Relaxed structures from a DFT study of the gas-phase reaction HfCpCl3 + cyclo[OSiH2OSiH2OSiH2] → Hf(OSiH2OSiH2OSiH2Cl)CpCl2; second reactant: a molecular model of a siloxane ring of three Si, surface modeled: silica

They can include metastable forms and fragments. Learned potentials proposed many of the starting structures.

A free molecule (5 C, 3 Cl, 11 H, 1 Hf, 3 O and 3 Si atoms, singlet), relaxed in ωB97X-D3(BJ):
26
pbc="F F F"
Hf -1.34 -0.359 -0.651
C -0.198 0.943 -2.434
H 0.292 1.87 -2.141
C -1.55 0.809 -2.853
H -2.275 1.619 -2.938
C -1.798 -0.562 -3.102
H -2.748 -0.997 -3.411
C -0.604 -1.281 -2.825
H -0.476 -2.362 -2.898
C 0.388 -0.347 -2.425
H 1.408 -0.585 -2.122
Cl -3.396 -1.495 -0.391
Cl -1.631 1.671 0.537
O -0.117 -1.401 0.419
Si 1.103 -2.031 1.294
H 0.79 -3.443 1.615
H 2.371 -1.936 0.534
O 1.263 -1.199 2.693
Si 0.438 -0.057 3.516
H -1.012 -0.193 3.261
H 0.763 -0.198 4.951
O 0.916 1.438 3.054
Si 1.635 2.394 1.97
H 2.915 2.894 2.511
H 0.744 3.493 1.559
Cl 2.12 1.316 0.276
